Relaxed surfaces of ZrSnSe4 (P-3m1)

Miller indices refer to the conventional cell with roughly a = 3.8 Å, c = 12.9 Å. A slab's termination, or an adsorbate's site, needn't be the most stable one. Unless it was free, the lattice is the bulk crystal's, which may come from another functional.

A (0001) slab (4 Se, 1 Sn and 1 Zr atoms), relaxed in r2SCAN with the first 2 atoms held:
6
Lattice="3.825 0 0 -1.9125 3.3125 0 0 0 24.6046" pbc="T T F"
Se 0 2.208 10.658
Se 1.912 1.104 13.994
Se 1.912 1.104 7.503
Sn 0 0 9.08
Zr 0 0 15.548
Se 0 2.208 17.102

A (10-16) slab (24 Se, 6 Sn and 6 Zr atoms), relaxed in r2SCAN:
36
Lattice="3.825 0 0 0 23.7167 0 0 0 27.8884" pbc="T T F"
Se 1.912 13.122 7.735
Se 0 1.539 7.884
Se 0 9.791 9.29
Zr 0 12.373 9.284
Se 1.912 21.81 9.344
Sn 1.912 0.724 9.429
Se 1.912 7.122 11.134
Se 0 19.053 11.144
Zr 1.912 9.837 11.269
Se 1.912 12.484 11.278
Sn 0 21.767 11.308
Se 0 0.747 11.435
Se 0 4.352 12.947
Se 1.912 16.236 12.893
Zr 0 7.039 13.025
Se 0 9.747 13.142
Sn 1.912 18.944 13.067
Se 1.912 21.656 13.226
Se 1.912 1.598 14.747
Se 0 13.406 14.663
Sn 0 16.118 14.821
Zr 1.912 4.306 14.863
Se 1.912 6.994 14.942
Se 0 18.827 14.996
Se 1.912 10.598 16.453
Zr 0 1.509 16.62
Sn 1.912 13.295 16.581
Se 0 22.578 16.61
Se 1.912 16.009 16.745
Se 0 4.223 16.754
Sn 0 10.622 18.459
Se 0 13.252 18.544
Se 1.912 1.554 18.599
Zr 1.912 22.689 18.605
Se 1.912 9.806 20.004
Se 0 21.94 20.154

A (01-14) slab (20 Se, 5 Sn and 5 Zr atoms), relaxed in r2SCAN:
30
Lattice="3.825 0 0 0 18.5209 0 0 0 24.9741" pbc="T T F"
Se 1.912 15.617 7.536
Se 1.912 6.204 7.571
Se 1.912 2.566 7.833
Se 1.912 12.007 7.794
Zr 0 13.709 8.106
Sn 0 4.292 8.161
Se 0 8.723 9.809
Se 0 18.084 9.813
Zr 1.912 16.234 10.117
Sn 1.912 6.851 10.2
Se 0 14.312 10.606
Se 0 4.947 10.7
Se 1.912 11.144 12.099
Se 1.912 1.874 12.174
Zr 0 0 12.487
Sn 0 9.26 12.487
Se 1.912 16.647 12.8
Se 1.912 7.377 12.875
Se 0 13.574 14.274
Se 0 4.209 14.368
Sn 1.912 11.669 14.774
Zr 1.912 2.287 14.857
Se 0 0.437 15.161
Se 0 9.798 15.165
Sn 0 14.229 16.813
Zr 0 4.812 16.868
Se 1.912 15.955 17.141
Se 1.912 6.514 17.18
Se 1.912 2.904 17.438
Se 1.912 12.317 17.403

A (10-14) slab (20 Se, 5 Sn and 5 Zr atoms), relaxed in r2SCAN:
30
Lattice="3.825 0 0 0 18.5209 0 0 0 28.06" pbc="T T F"
Se 0 11.567 7.629
Se 0 2.61 7.732
Zr 1.912 11.145 9.295
Sn 1.912 2.108 9.404
Se 1.912 8.616 9.817
Se 1.912 18.032 9.829
Se 0 11.651 11.229
Se 0 2.517 11.37
Zr 0 9.055 11.746
Sn 0 18.369 11.765
Se 0 15.674 12.117
Se 0 6.368 12.152
Se 1.912 9.342 13.602
Se 1.912 0.103 13.67
Zr 1.912 6.672 14.03
Sn 1.912 15.932 14.03
Se 1.912 13.241 14.39
Se 1.912 4.002 14.458
Se 0 6.975 15.908
Se 0 16.191 15.943
Zr 0 4.288 16.314
Sn 0 13.496 16.295
Se 0 10.826 16.691
Se 0 1.693 16.831
Se 1.912 4.728 18.243
Se 1.912 13.832 18.231
Sn 1.912 11.235 18.656
Zr 1.912 2.199 18.765
Se 0 10.733 20.328
Se 0 1.776 20.431
